Relaxed point defects in Sn2O3 (P21/c)

Each is one defect in a periodic cell, named by the atoms that it adds and removes. Nearby atoms may have rearranged, and its site needn't be the most stable one. Unless it was free, the lattice is the bulk crystal's, which may come from another functional.

One O vacancy (O47Sn32), relaxed in HSE06:
79
Lattice="1.1319 9.6794 -5.644 1.1319 -9.6794 -5.644 -11.2936 0 0.2914" pbc="T T T"
Sn 0.836 0.016 -10.636
O -8.649 -0.94 -10.145
O 1.327 -3.344 -9.322
Sn -2.145 0.016 -9.343
O 1.4 1.517 -9.308
O -0.282 -0.922 -9.189
Sn -8.133 -2.436 -8.806
Sn -8.049 2.481 -8.751
O -6.262 -1.588 -8.558
O -1.625 -3.255 -8.095
O -1.612 1.562 -8.084
Sn 0.241 -2.392 -7.837
Sn 0.253 2.428 -7.843
Sn -5.914 4.585 -7.569
O -7.63 5.774 -7.46
O -7.598 -3.898 -7.435
O -7.554 0.944 -7.402
O -9.226 -6.332 -7.315
Sn -5.732 -4.843 -7.297
O -9.213 -1.491 -7.317
Sn -5.715 -0.054 -7.284
O -9.26 3.367 -7.274
Sn -2.721 -7.248 -6.489
O 0.755 -3.889 -6.507
Sn -2.727 -2.415 -6.507
O 0.768 0.923 -6.502
Sn -2.719 2.429 -6.515
O 0.754 5.787 -6.489
Sn -2.726 7.256 -6.509
O -0.865 -6.295 -6.387
O -0.867 -1.461 -6.377
O -0.86 3.371 -6.38
O -0.872 8.226 -6.363
Sn -8.72 -4.822 -5.996
Sn -8.692 0.008 -5.979
Sn -8.718 4.856 -5.972
O -6.86 3.939 -5.79
O -6.853 -5.713 -5.712
O -6.837 -0.895 -5.717
O -6.83 8.827 -5.726
O -2.192 -3.978 -5.267
O -2.189 0.87 -5.261
O -2.192 5.701 -5.258
O -2.153 -8.792 -5.246
Sn -0.331 -4.84 -5.014
Sn -0.327 -0.005 -5.015
Sn -0.332 4.83 -5.012
O -8.18 -8.225 -4.639
O -8.155 -3.401 -4.595
O -8.163 1.462 -4.604
O -8.158 6.298 -4.618
O -9.8 -5.744 -4.509
O -9.791 -0.933 -4.498
Sn -6.303 2.42 -4.498
O -9.794 3.923 -4.475
Sn -6.295 7.243 -4.51
Sn -6.351 -7.254 -4.449
Sn -6.295 -2.435 -4.446
Sn -3.289 -4.837 -3.681
O 0.177 -3.329 -3.682
Sn -3.295 0.014 -3.687
O 0.195 1.496 -3.682
Sn -3.295 4.847 -3.679
O -1.429 -5.792 -3.565
O -1.431 3.894 -3.555
O -1.428 -0.932 -3.548
Sn -9.282 -2.433 -3.171
Sn -9.268 2.412 -3.161
O -7.424 -1.559 -2.905
O -7.405 3.298 -2.924
O -2.751 -3.269 -2.439
O -2.77 1.578 -2.438
Sn -0.899 -2.39 -2.179
Sn -0.897 2.433 -2.193
O -8.724 0.955 -1.801
O -10.35 -1.495 -1.669
Sn -6.87 -0.006 -1.664
O -0.374 0.922 -0.874
Sn -9.834 0.008 -0.35
